Relaxed crystal structures

Nd2Fe2O3Se2 (I4/mmm), relaxed in r2SCAN:
{"group": "I4/mmm", "cell": {"a": 4.021, "c": 18.731}, "sites": [["Nd", "4e", 0, 0, 0.1863], ["Fe", "4c", 0, 0.5, 0], ["O", "2a", 0, 0, 0], ["O", "4d", 0, 0.5, 0.25], ["Se", "4e", 0, 0, 0.403]]}

NdFeO3 (Pnma), relaxed in r2SCAN:
{"group": "Pbnm", "cell": {"a": 5.446, "b": 5.615, "c": 7.763}, "sites": [["Nd", "4c", 0.9873, 0.0533, 0.25], ["Fe", "4b", 0, 0.5, 0], ["O", "4c", 0.0866, 0.4767, 0.25], ["O", "8d", 0.7065, 0.2937, 0.0461]]}

FeSe (P42/mnm), relaxed in r2SCAN:
{"group": "P4_2/mnm", "cell": {"a": 6.373, "c": 4.327}, "sites": [["Fe", "4f", 0.1354, 0.1354, 0], ["Se", "4g", 0.2361, 0.7639, 0]]}

FeO (P21/c), relaxed in r2SCAN:
{"group": "P2_1/c", "cell": {"a": 3.497, "b": 4.376, "c": 6.739, "beta": 120.4}, "sites": [["Fe", "4e", 0.1368, 0.1942, 0.1384], ["O", "4e", 0.2046, 0.6916, 0.1959]]}

FeO (C2/m), relaxed in r2SCAN:
{"group": "C2/m", "cell": {"a": 4.289, "b": 4.136, "c": 4.346, "beta": 96.31}, "sites": [["Fe", "4i", 0.2157, 0, 0.2154], ["O", "4i", 0.2727, 0, 0.7292]]}

Fe2OSe2 (Imm2), relaxed in r2SCAN:
{"group": "Imm2", "cell": {"a": 3.801, "b": 10.859, "c": 5.599}, "sites": [["Fe", "4d", 0, 0.351, 0], ["Se", "4d", 0, 0.1676, 0.2369], ["O", "2b", 0, 0.5, 0.1243]]}

FeO2 (P42/mnm), relaxed in r2SCANh:
{"group": "P4_2/mnm", "cell": {"a": 4.659, "c": 2.749}, "sites": [["Fe", "2a", 0, 0, 0], ["O", "4f", 0.318, 0.318, 0]]}

Fe2Se3 (R-3c), relaxed in r2SCAN:
{"group": "R-3c", "cell": {"a": 6.306, "c": 17.346}, "sites": [["Fe", "12c", 0, 0, 0.3495], ["Se", "18e", 0.3133, 0, 0.25]]}

Fe2O3 (Pbcn), relaxed in r2SCAN:
{"group": "Pbcn", "cell": {"a": 7.411, "b": 5.021, "c": 5.214}, "sites": [["Fe", "8d", 0.1145, 0.7528, 0.0254], ["O", "8d", 0.8451, 0.6054, 0.0989], ["O", "4c", 0, 0.0474, 0.25]]}

Fe2Se3 (P-3m1), relaxed in r2SCAN:
{"group": "P-3m1", "cell": {"a": 7.335, "c": 18.053}, "sites": [["Fe", "1b", 0, 0, 0.5], ["Fe", "3e", 0.5, 0, 0], ["Fe", "6i", 0.1696, 0.8304, 0.3286], ["Fe", "2c", 0, 0, 0.1182], ["Fe", "2d", "1/3", "2/3", 0.7872], ["Fe", "2d", "1/3", "2/3", 0.542], ["Se", "2c", 0, 0, 0.2517], ["Se", "2d", "1/3", "2/3", 0.9192], ["Se", "2d", "1/3", "2/3", 0.412], ["Se", "6i", 0.1739, 0.8261, 0.0801], ["Se", "6i", 0.8406, 0.1594, 0.4142], ["Se", "6i", 0.5064, 0.4936, 0.7484]]}

Fe2Se3 (C2/c), relaxed in r2SCAN:
{"group": "C2/c", "cell": {"a": 5.752, "b": 15.885, "c": 5.554, "beta": 93.47}, "sites": [["Fe", "4e", 0, 0.0043, 0.25], ["Fe", "4e", 0, 0.8235, 0.25], ["Se", "4c", 0.25, 0.25, 0], ["Se", "8f", 0.2445, 0.0815, 0.5328]]}
